Relaxed point defects in GePN3 (P21)

Each is one defect in a periodic cell, named by the atoms that it adds and removes. Nearby atoms may have rearranged, and its site needn't be the most stable one. Unless it was free, the lattice is the bulk crystal's, which may come from another functional.

One N vacancy (Ge16N47P16, charge +3), loosely relaxed in r2SCAN:
79
Lattice="10.7127 0 0.0242 -5.3262 0 9.3591 -2.6631 -9.5227 4.6795" pbc="T T T"
Ge 5.781 0 0.87
Ge -0.353 -0.519 1.194
N 8.333 -1.855 2.066
N 2.607 -1.804 2.174
N 5.352 -4.244 2.548
N -0.087 -4.211 2.586
Ge 7.622 -2.347 3.67
Ge 2.202 -7.175 3.775
Ge 2.258 -2.339 3.803
Ge 7.628 -7.185 3.87
P 5.845 -4.708 3.946
P 0.476 -4.581 3.976
N 5.961 -1.572 4.197
N 5.965 -6.34 4.303
N 1.99 -4.095 4.298
N 7.36 -4.103 4.253
N 7.275 -8.932 4.419
N 0.588 -6.242 4.37
N 0.639 -1.535 4.555
N 4.77 -8.729 5.035
N 4.827 -3.965 5.042
N -1.975 -1.676 4.957
N 3.388 -6.531 5.068
N 3.46 -1.753 5.084
N -1.932 -6.455 5.178
N -0.534 -3.861 5.209
P 4.973 -2.325 5.349
P 4.903 -7.083 5.397
P -0.406 -6.717 5.545
P -0.552 -2.213 5.479
Ge 3.173 -4.757 5.598
Ge -2.289 -4.637 5.641
Ge 3.209 -0.002 5.597
N 5.537 -1.903 6.735
N 5.422 -6.635 6.787
N 0.212 -6.891 6.91
N -0.498 -1.634 7.043
N 2.559 -9.062 7.146
N 2.653 -4.302 7.23
N -2.563 -9.142 7.272
N -2.731 -4.254 7.29
P -1.657 -0.486 7.986
Ge 5.011 -2.434 8.319
Ge 4.922 -7.056 8.417
P 3.124 -9.452 8.53
Ge -0.432 -7.138 8.585
P 3.179 -4.717 8.635
Ge -0.345 -2.569 8.631
P -2.174 -9.465 8.746
P -2.223 -4.717 8.682
N 4.635 -8.851 8.8
N -0.62 -4.313 8.947
N 4.692 -4.153 8.947
N -0.692 -8.88 9.042
N -2.113 -6.356 9.003
N 3.278 -6.332 9.036
N -1.997 -1.724 9.026
N 3.353 -1.579 8.954
N 2.174 -8.737 9.708
N -4.643 -1.787 9.698
N -3.264 -8.698 9.757
N -4.652 -6.498 9.775
N -3.191 -3.954 9.821
N 2.175 -3.959 9.751
N 0.831 -1.788 9.807
N 0.789 -6.565 9.861
Ge -4.997 -9.439 10.108
P -3.156 -7.074 10.121
P -3.129 -2.277 10.123
P 2.352 -2.334 10.056
P 2.311 -7.13 10.157
Ge 0.555 -4.817 10.343
Ge -4.884 -4.722 10.314
N -2.67 -6.642 11.526
N 2.833 -6.806 11.584
N -5.358 -9.228 11.834
N -0.019 -9.053 11.873
P 0.471 -9.447 13.273
N -3.383 -8.983 13.552

One N vacancy (Ge16N47P16, charge -3), loosely relaxed in r2SCAN:
79
Lattice="10.7127 0 0.0242 -5.3262 0 9.3591 -2.6631 -9.5227 4.6795" pbc="T T T"
N 2.711 -1.906 2.187
N 8.027 -1.915 2.169
N 5.291 -4.248 2.544
N -0.059 -4.329 2.554
Ge 2.181 -7.114 3.781
Ge 2.19 -2.377 3.799
Ge 7.545 -2.415 3.801
Ge 8.029 -6.983 3.855
P 0.408 -4.715 3.993
P 5.806 -4.708 3.951
N 5.843 -6.31 4.248
N 1.941 -4.141 4.289
N 7.257 -4.107 4.34
N 0.537 -1.585 4.308
N 5.902 -1.562 4.335
N 0.559 -6.329 4.362
N 4.845 -8.693 5.049
N -0.611 -3.98 5.048
N 4.74 -3.936 5.038
N -1.98 -1.739 5.045
N -0.453 -8.829 5.133
N 3.363 -6.532 5.115
N 3.373 -1.747 5.099
P 4.927 -7.042 5.362
P -0.514 -2.385 5.399
P 4.876 -2.324 5.425
Ge -2.16 -9.501 5.539
Ge 3.201 -9.505 5.545
P -0.437 -7.083 5.594
Ge 3.121 -4.759 5.593
Ge -2.402 -5.09 5.771
N 5.419 -6.658 6.799
N 0.012 -1.935 6.796
N 5.384 -1.924 6.833
N 0.46 -6.931 6.924
N -2.664 -9.078 7.189
N 2.733 -9.106 7.185
N 2.694 -4.23 7.223
N -2.635 -4.061 7.31
Ge -0.391 -7.135 8.448
Ge 4.91 -7.131 8.417
Ge -0.427 -2.416 8.428
Ge 4.942 -2.371 8.478
P -2.209 -9.475 8.614
P 3.153 -9.475 8.617
P 3.171 -4.695 8.621
P -2.187 -4.652 8.657
N 3.242 -6.334 8.906
N -0.732 -8.891 9.01
N 4.643 -8.879 8.998
N -2.091 -6.326 8.959
N -0.652 -4.158 9.003
N 4.682 -4.142 8.983
N -2.035 -1.611 9.039
N 3.312 -1.568 9.035
N -3.254 -8.71 9.69
N 2.097 -8.714 9.667
N -4.626 -6.51 9.719
N 2.159 -3.958 9.74
N 0.772 -1.75 9.712
N 0.725 -6.526 9.806
N -3.183 -3.976 9.841
N -4.588 -1.781 9.766
P -3.12 -7.083 10.06
P 2.244 -7.086 10.064
P -3.086 -2.332 10.134
P 2.261 -2.318 10.101
Ge -4.887 -9.521 10.277
Ge 0.469 -9.504 10.287
Ge -4.869 -4.762 10.296
Ge 0.508 -4.768 10.323
N 2.774 -6.695 11.427
N -2.653 -6.698 11.486
N -5.345 -9.115 11.927
N -0.011 -9.109 11.923
P -4.83 -9.498 13.348
P 0.581 -9.426 13.323
N -3.316 -8.905 13.607
N 2.07 -8.896 13.617

One N vacancy (Ge16N47P16, charge +1), loosely relaxed in r2SCAN:
79
Lattice="10.7127 0 0.0242 -5.3262 0 9.3591 -2.6631 -9.5227 4.6795" pbc="T T T"
Ge 5.786 -0.002 0.926
Ge 0.484 -0.006 1.098
N 2.733 -1.896 2.147
N 8.07 -1.878 2.159
N -0.01 -4.294 2.531
N 5.296 -4.298 2.574
Ge 2.239 -7.157 3.74
Ge 7.595 -7.164 3.843
Ge 2.281 -2.416 3.764
Ge 7.564 -2.386 3.773
P 0.476 -4.713 3.937
P 5.817 -4.715 3.975
N 0.58 -6.349 4.286
N 5.94 -6.345 4.345
N 1.986 -4.159 4.288
N 7.329 -4.149 4.289
N 0.589 -1.594 4.269
N 5.926 -1.582 4.341
N 7.324 -8.901 4.471
N -0.551 -3.959 5.038
N -1.954 -1.767 5.05
N -0.557 -8.721 5.068
N 4.768 -8.726 5.056
N -1.942 -6.525 5.13
N 3.4 -6.521 5.067
N 4.801 -3.964 5.093
N 3.4 -1.765 5.106
P -0.421 -7.086 5.418
P 4.896 -7.098 5.424
P -0.46 -2.331 5.4
P 4.915 -2.331 5.457
Ge 3.144 -4.772 5.626
Ge -2.209 -4.747 5.588
Ge -2.235 -0.013 5.562
Ge 3.173 -0.002 5.615
N 0.113 -6.69 6.819
N 5.405 -6.714 6.838
N 0.051 -1.889 6.795
N 5.402 -1.897 6.861
N 2.638 -9.07 7.233
N -2.682 -4.249 7.209
N 2.639 -4.323 7.251
Ge -0.426 -2.369 8.431
Ge -0.376 -7.09 8.458
Ge 4.897 -7.135 8.47
Ge 4.928 -2.354 8.494
P -2.127 -9.517 8.585
P 3.143 -9.474 8.637
P -2.185 -4.683 8.608
P 3.157 -4.7 8.662
N -0.675 -8.883 8.932
N -2.073 -6.33 8.934
N 4.643 -8.9 8.974
N -0.676 -4.134 8.957
N 4.666 -4.127 8.982
N -2.093 -1.582 8.984
N 3.259 -1.582 9.01
N 3.276 -6.328 9.053
N -3.273 -8.71 9.472
N 2.123 -8.714 9.732
N -4.606 -6.515 9.732
N -3.21 -3.957 9.73
N 0.749 -6.51 9.812
N 2.138 -3.953 9.771
N 0.731 -1.762 9.767
N -4.616 -1.749 9.814
P -3.104 -7.096 10.01
P 2.256 -7.094 10.149
P -3.1 -2.326 10.101
P 2.238 -2.319 10.114
Ge -4.87 -4.756 10.259
Ge 0.477 -4.738 10.306
N -2.57 -6.848 11.438
N 2.769 -6.746 11.566
N -5.328 -9.063 11.879
N 0.134 -9.021 11.936
P -4.864 -9.474 13.306
P 0.511 -9.472 13.369
N -3.364 -8.905 13.645

One N vacancy (Ge16N47P16, charge -1), relaxed in r2SCAN:
79
Lattice="10.7127 0 0.0242 -5.3262 0 9.3591 -2.6631 -9.5227 4.6795" pbc="T T T"
N 8.124 -1.928 2.145
N 2.694 -1.934 2.154
N 5.366 -4.306 2.545
N -0.033 -4.303 2.56
Ge 7.601 -7.168 3.716
Ge 2.239 -7.131 3.8
Ge 2.227 -2.383 3.784
Ge 7.634 -2.375 3.785
P 0.475 -4.715 3.966
P 5.855 -4.711 3.956
N 0.591 -6.339 4.342
N 5.96 -6.341 4.314
N 1.983 -4.152 4.294
N 7.352 -4.135 4.309
N 5.97 -1.579 4.31
N 0.629 -1.604 4.421
N 4.833 -8.72 5.021
N -1.961 -6.55 5.033
N 4.82 -3.965 5.045
N -0.522 -8.719 5.083
N 3.435 -6.53 5.115
N -0.553 -3.978 5.072
N -1.919 -1.75 5.085
N 3.442 -1.764 5.061
P -0.457 -7.122 5.41
P 4.949 -7.1 5.418
P 4.937 -2.33 5.41
P -0.424 -2.35 5.458
Ge 3.178 -9.507 5.585
Ge -2.197 -4.796 5.595
Ge 3.171 -4.758 5.592
Ge 3.132 -0.005 5.569
Ge -2.41 -9.46 5.719
N 5.478 -6.748 6.835
N -0.032 -6.64 6.827
N 5.44 -1.949 6.817
N 0.033 -1.962 6.879
N 2.725 -9.046 7.227
N -2.691 -4.347 7.227
N 2.682 -4.293 7.215
Ge -0.455 -7.154 8.453
Ge 4.947 -7.137 8.474
Ge -0.451 -2.381 8.506
Ge 4.956 -2.353 8.462
P 3.196 -9.467 8.642
P 3.178 -4.696 8.624
P -2.26 -9.468 8.661
P -2.206 -4.721 8.65
N -0.696 -8.92 8.931
N 4.698 -8.9 9.005
N -2.102 -6.361 9.025
N 3.28 -6.339 8.963
N -0.701 -4.151 8.995
N 4.674 -4.132 8.973
N -2.079 -1.566 9.027
N 3.277 -1.574 8.972
N 2.153 -8.721 9.739
N 0.746 -6.527 9.74
N -3.226 -3.955 9.734
N 2.143 -3.952 9.721
N -4.617 -1.743 9.736
N -4.62 -6.508 9.783
N 0.757 -1.76 9.793
N -3.191 -8.707 9.942
P 2.256 -7.081 10.073
P -3.147 -2.303 10.097
P 2.275 -2.316 10.091
P -3.118 -7.073 10.174
Ge -4.863 -9.52 10.332
Ge 0.504 -4.768 10.274
Ge -4.874 -4.738 10.281
N 2.741 -6.608 11.466
N -2.634 -6.556 11.556
N -0.183 -9.141 11.841
N -5.415 -9.08 11.94
P 0.482 -9.466 13.21
P -4.874 -9.454 13.348
N 2.003 -8.948 13.378
N -3.328 -8.909 13.624

One N vacancy (Ge16N47P16, charge +2, atomic moments summing to 0.6 μB), loosely relaxed in r2SCAN:
79
Lattice="10.7127 0 0.0242 -5.3262 0 9.3591 -2.6631 -9.5227 4.6795" pbc="T T T"
Ge 5.817 -0.019 0.875
Ge 0.072 -0.236 1.022
N 8.177 -1.926 2.155
N 2.619 -1.803 2.17
N -0.071 -4.233 2.603
N 5.364 -4.24 2.564
Ge 7.553 -2.394 3.735
Ge 2.167 -7.157 3.787
Ge 7.623 -7.109 3.821
Ge 2.23 -2.354 3.793
P 5.826 -4.704 3.974
P 0.471 -4.641 4.002
N 5.919 -1.567 4.246
N 5.928 -6.341 4.285
N 1.981 -4.108 4.305
N 7.332 -4.132 4.325
N 0.575 -6.27 4.37
N 0.598 -1.533 4.484
N -2.013 -1.691 4.991
N 4.809 -8.73 5.06
N -1.951 -6.464 5.12
N 3.38 -6.545 5.083
N 4.792 -3.956 5.055
N 3.414 -1.748 5.083
N -0.536 -3.867 5.199
P 4.904 -7.085 5.4
P 4.921 -2.318 5.376
P -0.571 -2.229 5.445
P -0.443 -7.049 5.458
Ge 3.152 -4.77 5.608
Ge -2.24 -4.711 5.656
N 5.426 -6.638 6.791
N 5.462 -1.895 6.769
N 0.092 -6.693 6.884
N -0.46 -1.647 7.007
N 2.573 -9.076 7.145
N 2.677 -4.261 7.237
N -2.644 -9.057 7.264
N -2.704 -4.262 7.293
P -1.609 -0.473 8.011
Ge 4.917 -7.066 8.417
Ge 4.98 -2.42 8.368
P 3.109 -9.459 8.546
Ge -0.433 -7.118 8.525
P 3.182 -4.702 8.643
Ge -0.289 -2.593 8.576
P -2.184 -9.451 8.718
P -2.211 -4.724 8.686
N 4.611 -8.849 8.841
N -0.698 -8.876 9.015
N -2.111 -6.352 9.021
N 3.265 -6.329 8.994
N -0.617 -4.311 8.971
N 4.698 -4.144 8.985
N -1.936 -1.732 9.022
N 3.382 -1.566 9.036
N -4.55 -1.735 9.645
N -3.269 -8.701 9.735
N 2.143 -8.725 9.7
N 0.765 -6.57 9.848
N -4.652 -6.502 9.77
N -3.18 -3.95 9.825
N 2.175 -3.973 9.759
N 0.842 -1.792 9.773
Ge -4.999 -9.451 10.128
P -3.153 -7.074 10.12
P 2.29 -7.112 10.123
P -3.068 -2.293 10.108
P 2.347 -2.345 10.114
Ge 0.518 -9.514 10.281
Ge -4.875 -4.736 10.339
Ge 0.557 -4.822 10.357
N 2.825 -6.753 11.533
N -2.672 -6.668 11.529
N -5.328 -9.222 11.868
N -0.021 -9.11 11.904
P 0.501 -9.464 13.308
N -3.337 -8.978 13.559
N 2.003 -8.88 13.684

One N vacancy (Ge16N47P16, charge -2, atomic moments summing to 0.7 μB), loosely relaxed in r2SCAN:
79
Lattice="10.7127 0 0.0242 -5.3262 0 9.3591 -2.6631 -9.5227 4.6795" pbc="T T T"
N 2.725 -1.943 2.143
N 8.028 -1.915 2.177
N 0.001 -4.329 2.522
N 5.276 -4.237 2.552
Ge 2.181 -7.117 3.779
Ge 2.214 -2.37 3.773
Ge 7.556 -2.412 3.808
Ge 7.785 -6.996 3.915
P 0.453 -4.702 3.959
P 5.798 -4.698 3.951
N 5.833 -6.325 4.245
N 1.965 -4.127 4.291
N 7.279 -4.134 4.313
N 0.554 -1.58 4.291
N 0.561 -6.311 4.37
N 5.921 -1.567 4.355
N -0.592 -3.964 5.001
N -0.511 -8.741 5.096
N 4.799 -8.699 5.053
N 3.354 -6.521 5.111
N 4.764 -3.945 5.061
N 3.388 -1.752 5.088
N -1.969 -1.743 5.057
P 4.894 -7.056 5.376
P -0.489 -2.363 5.388
P 4.887 -2.326 5.436
Ge -2.178 -9.482 5.549
Ge 3.16 -9.508 5.576
P -0.367 -7.023 5.649
Ge -2.209 -5.079 5.57
Ge 3.126 -4.751 5.609
N 5.402 -6.664 6.799
N 0.036 -1.947 6.791
N 5.377 -1.918 6.847
N 0.517 -6.93 6.971
N 2.703 -9.105 7.219
N -2.655 -9.049 7.2
N -2.633 -4.304 7.18
N 2.672 -4.265 7.241
Ge 4.909 -7.13 8.426
Ge -0.429 -2.391 8.427
Ge -0.346 -7.152 8.494
Ge 4.918 -2.363 8.486
P -2.192 -9.467 8.617
P 3.157 -9.471 8.644
P -2.176 -4.713 8.593
P 3.157 -4.701 8.647
N -0.704 -8.906 9.01
N 4.654 -8.881 8.992
N -2.049 -6.351 8.982
N 3.258 -6.332 8.985
N -0.67 -4.15 8.967
N 4.664 -4.132 8.988
N -2.068 -1.589 8.989
N 3.281 -1.569 9.038
N -3.232 -8.718 9.708
N 2.117 -8.712 9.72
N -4.6 -6.513 9.697
N -3.205 -3.96 9.707
N 0.746 -1.75 9.737
N 2.137 -3.955 9.753
N -4.601 -1.755 9.758
N 0.739 -6.522 9.863
P -3.104 -7.09 10.068
P 2.26 -7.083 10.141
P -3.097 -2.33 10.087
P 2.242 -2.319 10.116
Ge -4.878 -9.516 10.271
Ge 0.481 -9.519 10.304
Ge -4.851 -4.765 10.252
Ge 0.479 -4.75 10.317
N -2.653 -6.684 11.494
N 2.778 -6.705 11.522
N -5.346 -9.069 11.907
N -0.04 -9.112 11.926
P -4.858 -9.458 13.331
P 0.526 -9.442 13.331
N -3.342 -8.895 13.629
N 2.013 -8.887 13.644

One N vacancy (Ge16N47P16, charge -4, atomic moments summing to 0.5 μB), loosely relaxed in r2SCAN:
79
Lattice="10.7127 0 0.0242 -5.3262 0 9.3591 -2.6631 -9.5227 4.6795" pbc="T T T"
N 2.734 -1.919 2.173
N 8.019 -1.942 2.188
N -0.028 -4.281 2.542
N 5.29 -4.232 2.54
Ge 2.157 -7.098 3.798
Ge 7.573 -2.458 3.831
Ge 2.211 -2.378 3.79
Ge 8.078 -6.995 3.891
P 0.429 -4.692 3.986
P 5.795 -4.711 3.95
N 5.757 -6.306 4.214
N 0.542 -6.307 4.328
N 1.987 -4.148 4.257
N 0.592 -1.561 4.347
N 7.252 -4.148 4.35
N 5.932 -1.564 4.356
N 4.834 -8.691 5.046
N -0.529 -3.938 5.041
N 4.74 -3.929 5.044
N -1.942 -1.744 5.044
N -0.415 -8.834 5.145
N 3.395 -1.734 5.084
N 3.327 -6.549 5.16
P 4.905 -7.035 5.358
P -0.465 -2.387 5.403
P 4.887 -2.322 5.434
Ge 3.193 -9.507 5.545
Ge -2.146 -9.41 5.55
P -0.609 -7.003 5.552
Ge 3.12 -4.759 5.593
Ge -2.204 -0.009 5.6
Ge -2.436 -5.315 5.762
N 5.403 -6.667 6.799
N 0.02 -1.91 6.812
N 5.378 -1.933 6.849
N 0.354 -6.812 6.864
N -2.745 -9.158 7.213
N 2.736 -9.115 7.197
N 2.695 -4.229 7.227
N -2.624 -4.171 7.253
Ge -0.397 -7.12 8.415
Ge 4.92 -7.13 8.425
Ge -0.426 -2.423 8.431
Ge 4.944 -2.343 8.508
P -2.208 -9.474 8.621
P 3.167 -9.479 8.629
P -2.191 -4.669 8.635
P 3.172 -4.686 8.628
N 3.254 -6.325 8.921
N -0.719 -8.879 8.974
N 4.655 -8.879 9.005
N -2.085 -6.331 8.977
N -0.662 -4.162 9.005
N 4.679 -4.128 8.991
N -2.034 -1.619 9.015
N 3.294 -1.567 9.043
N -3.234 -8.705 9.717
N 2.109 -8.711 9.677
N -4.617 -6.512 9.73
N 2.15 -3.961 9.743
N 0.765 -1.757 9.728
N 0.729 -6.53 9.788
N -3.195 -3.958 9.799
N -4.582 -1.74 9.774
P -3.105 -7.077 10.082
P 2.249 -7.079 10.078
P -3.09 -2.316 10.119
P 2.255 -2.323 10.116
Ge 0.467 -9.498 10.272
Ge -4.859 -4.753 10.289
Ge 0.497 -4.775 10.322
N -2.635 -6.696 11.504
N 2.758 -6.696 11.451
N -5.343 -9.118 11.923
N -0.026 -9.12 11.912
P -4.829 -9.499 13.349
P 0.571 -9.425 13.316
N -3.306 -8.91 13.592
N 2.065 -8.913 13.581

One P vacancy (Ge16N48P15, charge -5), loosely relaxed in r2SCAN:
79
Lattice="10.7127 0 0.0242 -5.3262 0 9.3591 -2.6631 -9.5227 4.6795" pbc="T T T"
N 2.823 -2.041 2.055
N 7.97 -1.915 2.216
N 0.104 -4.073 2.451
N 5.131 -4.311 2.556
Ge 2.24 -2.345 3.679
Ge 2.054 -7.123 3.803
Ge 7.502 -6.957 3.83
P 0.543 -4.714 3.822
Ge 7.581 -2.525 3.846
P 5.77 -4.662 3.948
N 0.531 -6.244 4.085
N 7.27 -4.248 4.202
N 2.03 -4.078 4.24
N 5.745 -6.317 4.256
N 0.583 -1.574 4.291
N 5.958 -1.58 4.398
N -0.493 -4.033 4.961
N 3.403 -1.708 5.021
N 4.766 -8.7 5.062
N 3.294 -6.53 5.138
N 4.758 -3.932 5.091
N -1.934 -1.804 5.065
N -0.352 -8.965 5.232
N -2.226 -6.837 5.279
P 4.821 -7.063 5.408
P -0.442 -2.428 5.377
P 4.869 -2.311 5.451
Ge 3.101 -9.512 5.567
Ge -2.068 -8.748 5.569
Ge 3.085 -4.741 5.591
Ge -2.189 -0.045 5.628
Ge -1.243 -5.509 6.053
N 5.333 -6.686 6.831
N 0.1 -2.057 6.786
N 5.283 -1.908 6.876
N 0.132 -6.294 6.957
N -2.384 -4.472 7.102
N -2.723 -9.054 7.21
N 2.698 -9.114 7.249
N 2.649 -4.277 7.242
Ge -0.397 -7.071 8.421
Ge -0.438 -2.428 8.429
Ge 4.922 -7.137 8.483
P -2.205 -9.452 8.591
P -2.154 -4.73 8.603
P 3.147 -4.679 8.648
Ge 4.959 -2.3 8.573
P 3.183 -9.489 8.668
N -0.686 -8.871 8.934
N -2.069 -1.657 8.87
N 4.677 -8.902 9.013
N 3.258 -6.325 9.016
N 4.648 -4.124 8.957
N -2.079 -6.351 9.056
N -0.683 -4.14 9.066
N 3.266 -1.547 9.068
N -3.248 -3.948 9.57
N -3.221 -8.736 9.74
N 0.735 -1.752 9.741
N 2.148 -8.703 9.763
N -4.612 -6.513 9.769
N 2.132 -3.949 9.776
N -4.616 -1.716 9.792
N 0.73 -6.553 9.869
P -3.148 -2.285 10.009
P -3.091 -7.099 10.132
P 2.229 -2.303 10.142
P 2.249 -7.062 10.153
Ge -4.84 -4.71 10.219
Ge 0.461 -9.494 10.269
Ge 0.462 -4.768 10.352
N -2.58 -6.78 11.542
N 2.761 -6.62 11.54
N -0.079 -9.155 11.909
N -5.374 -9.093 11.914
P 0.503 -9.437 13.328
P -4.905 -9.494 13.374
N -3.326 -8.951 13.562
N 1.969 -8.82 13.566

One P vacancy (Ge16N48P15, charge -4, atomic moments summing to 0.7 μB), loosely relaxed in r2SCAN:
79
Lattice="10.7127 0 0.0242 -5.3262 0 9.3591 -2.6631 -9.5227 4.6795" pbc="T T T"
N 2.827 -2.04 2.065
N 7.987 -1.908 2.214
N 5.134 -4.312 2.547
N 0.103 -4.094 2.455
Ge 2.244 -2.345 3.685
Ge 2.07 -7.115 3.812
Ge 7.484 -6.978 3.808
P 0.552 -4.716 3.83
Ge 7.582 -2.517 3.841
P 5.775 -4.662 3.942
N 0.544 -6.241 4.133
N 7.275 -4.244 4.198
N 2.029 -4.074 4.249
N 5.749 -6.318 4.252
N 0.574 -1.579 4.286
N 5.956 -1.579 4.389
N -0.494 -4.032 4.968
N 3.405 -1.715 5.029
N 4.772 -8.702 5.062
N 3.305 -6.526 5.143
N 4.763 -3.933 5.086
N -1.941 -1.801 5.077
N -0.339 -8.957 5.283
N -2.233 -6.858 5.261
P 4.83 -7.064 5.41
P -0.448 -2.416 5.383
P 4.877 -2.312 5.449
Ge 3.114 -9.513 5.578
Ge -2.082 -8.776 5.563
Ge 3.098 -4.736 5.591
Ge -2.201 -0.043 5.651
Ge -1.347 -5.458 5.975
N 5.354 -6.688 6.828
N 0.105 -2.048 6.787
N 0.059 -6.354 6.906
N 5.296 -1.904 6.871
N -2.407 -4.47 7.106
N -2.726 -9.03 7.215
N 2.623 -4.302 7.243
N 2.699 -9.098 7.251
Ge -0.425 -2.416 8.429
Ge -0.445 -7.116 8.483
Ge 4.931 -7.144 8.476
P -2.225 -9.462 8.594
P -2.155 -4.726 8.604
P 3.156 -4.679 8.646
Ge 4.968 -2.293 8.566
P 3.185 -9.488 8.668
N -0.69 -8.891 8.935
N 4.657 -4.119 8.948
N -2.053 -1.645 8.891
N 4.677 -8.903 9.026
N 3.272 -6.326 9.011
N -0.65 -4.17 9.003
N -2.081 -6.351 9.056
N 3.271 -1.549 9.06
N -3.233 -3.943 9.576
N 0.742 -1.756 9.747
N -3.224 -8.741 9.752
N 2.14 -8.702 9.756
N -4.608 -6.509 9.762
N 0.74 -6.528 9.81
N 2.143 -3.948 9.777
N -4.604 -1.703 9.786
P -3.138 -2.276 10.02
P -3.103 -7.104 10.142
P 2.254 -7.065 10.13
P 2.242 -2.301 10.144
Ge -4.837 -4.708 10.215
Ge 0.47 -9.511 10.281
Ge 0.476 -4.75 10.345
N -2.586 -6.768 11.544
N 2.727 -6.609 11.524
N -5.378 -9.084 11.945
N -0.083 -9.142 11.909
P 0.499 -9.443 13.326
P -4.889 -9.483 13.396
N -3.323 -8.938 13.585
N 1.971 -8.831 13.558

One Ge vacancy (Ge15N48P16, charge -4), loosely relaxed in r2SCAN:
79
Lattice="10.7127 0 0.0242 -5.3262 0 9.3591 -2.6631 -9.5227 4.6795" pbc="T T T"
N 2.876 -2.035 2.142
N 8.023 -1.954 2.165
N -0.021 -4.364 2.526
N 5.384 -4.357 2.552
Ge 2.226 -2.333 3.744
Ge 7.619 -7.283 3.796
Ge 2.225 -7.151 3.78
Ge 7.592 -2.373 3.813
P 0.491 -4.722 3.938
P 5.862 -4.735 3.974
N 1.977 -4.113 4.287
N 7.342 -4.131 4.341
N 0.569 -1.58 4.282
N 5.97 -6.352 4.366
N 0.619 -6.324 4.355
N 5.942 -1.575 4.365
N -1.916 -6.543 4.998
N -0.555 -3.959 5.015
N 4.808 -3.964 5.048
N -0.385 -8.705 5.119
N 4.828 -8.708 5.075
N 3.421 -6.518 5.074
N 3.408 -1.769 5.103
N -1.94 -1.741 5.083
P -0.448 -7.171 5.418
P 4.923 -7.09 5.437
P -0.424 -2.324 5.382
P 4.905 -2.331 5.475
Ge 3.174 -9.505 5.592
Ge -2.16 -4.82 5.579
Ge 3.149 -4.754 5.581
Ge 3.079 -0.006 5.627
N -0.025 -6.584 6.814
N 0.051 -1.975 6.815
N 5.344 -6.647 6.858
N 5.397 -1.973 6.881
N 2.707 -9.075 7.247
N -2.708 -8.852 7.177
N -2.646 -4.365 7.214
N 2.645 -4.355 7.219
Ge -0.487 -7.206 8.39
P -2.251 -9.394 8.492
Ge 4.942 -7.135 8.496
Ge -0.466 -2.351 8.457
P -2.165 -4.728 8.647
P 3.187 -4.693 8.631
Ge 4.991 -2.22 8.605
P 3.17 -9.467 8.675
N -0.674 -8.94 8.941
N 4.673 -8.892 9.027
N 3.285 -6.333 9.028
N -0.667 -4.128 8.964
N 4.662 -4.096 8.956
N -2.101 -1.562 8.987
N 3.23 -1.588 8.991
N -2.053 -6.339 9.051
N 0.731 -6.536 9.709
N -3.156 -3.985 9.729
N 2.137 -3.96 9.725
N 2.133 -8.726 9.769
N -4.6 -6.482 9.752
N 0.731 -1.758 9.773
N -3.184 -8.703 9.855
N -4.635 -1.875 9.939
P -3.107 -7.075 10.131
P 2.226 -7.082 10.112
P -3.149 -2.289 10.12
P 2.243 -2.324 10.091
Ge -4.839 -4.676 10.223
Ge -4.825 -9.497 10.32
Ge 0.497 -4.784 10.258
N -2.635 -6.6 11.534
N 2.656 -6.636 11.525
N -0.26 -9.179 11.897
N -5.362 -9.045 11.93
P 0.496 -9.457 13.256
P -4.868 -9.431 13.366
N 1.988 -9.014 13.398
N -3.266 -8.946 13.569

One Ge vacancy (Ge15N48P16, charge -3, atomic moments summing to 0.7 μB), loosely relaxed in r2SCAN:
79
Lattice="10.7127 0 0.0242 -5.3262 0 9.3591 -2.6631 -9.5227 4.6795" pbc="T T T"
N 2.871 -2.016 2.14
N 8.031 -1.936 2.156
N -0.009 -4.349 2.528
N 5.363 -4.347 2.562
Ge 2.272 -2.369 3.746
Ge 7.618 -7.28 3.797
Ge 2.232 -7.156 3.775
Ge 7.588 -2.38 3.793
P 0.499 -4.722 3.936
P 5.858 -4.735 3.978
N 0.62 -6.327 4.341
N 1.991 -4.128 4.29
N 7.345 -4.135 4.326
N 0.608 -1.583 4.317
N 5.971 -6.352 4.362
N 5.949 -1.574 4.368
N -1.919 -6.547 5.015
N -0.545 -3.961 5.019
N -0.405 -8.705 5.113
N 4.816 -8.71 5.059
N 3.423 -6.519 5.073
N 4.817 -3.964 5.065
N 3.424 -1.769 5.1
N -1.932 -1.746 5.058
P -0.441 -7.164 5.408
P 4.925 -7.096 5.429
P -0.433 -2.337 5.399
P 4.922 -2.33 5.484
Ge 3.169 -9.505 5.594
Ge -2.165 -4.816 5.571
Ge 3.159 -4.761 5.596
Ge 3.107 -0.011 5.623
N -0.007 -6.599 6.81
N 0.035 -1.956 6.821
N 5.369 -6.676 6.854
N 5.404 -1.955 6.89
N 2.696 -9.073 7.246
N -2.646 -4.341 7.201
N 2.637 -4.348 7.223
N -2.816 -8.968 7.262
Ge -0.443 -7.164 8.407
Ge 4.924 -7.126 8.492
Ge -0.471 -2.347 8.466
P -2.208 -9.459 8.62
P -2.171 -4.712 8.632
P 3.182 -4.683 8.635
Ge 4.987 -2.207 8.612
P 3.164 -9.469 8.669
N -0.671 -8.931 8.922
N 4.663 -8.887 9.022
N -2.06 -6.34 9.011
N 3.279 -6.326 9.026
N -0.669 -4.128 8.963
N 4.659 -4.086 8.958
N -2.113 -1.559 8.983
N 3.222 -1.584 8.979
N -3.226 -8.695 9.739
N -4.602 -6.478 9.744
N 0.733 -6.526 9.735
N -3.164 -3.98 9.726
N 2.134 -3.954 9.731
N 2.127 -8.72 9.762
N 0.725 -1.757 9.777
N -4.643 -1.854 9.959
P -3.108 -7.058 10.098
P 2.235 -7.076 10.12
P -3.156 -2.286 10.118
P 2.24 -2.316 10.087
Ge -4.849 -4.672 10.222
Ge -4.862 -9.518 10.308
Ge 0.493 -4.765 10.273
N -2.61 -6.671 11.51
N 2.675 -6.637 11.53
N -0.252 -9.171 11.877
N -5.334 -9.027 11.92
P 0.488 -9.454 13.248
P -4.869 -9.43 13.366
N 1.979 -9.007 13.423
N -3.275 -8.942 13.579
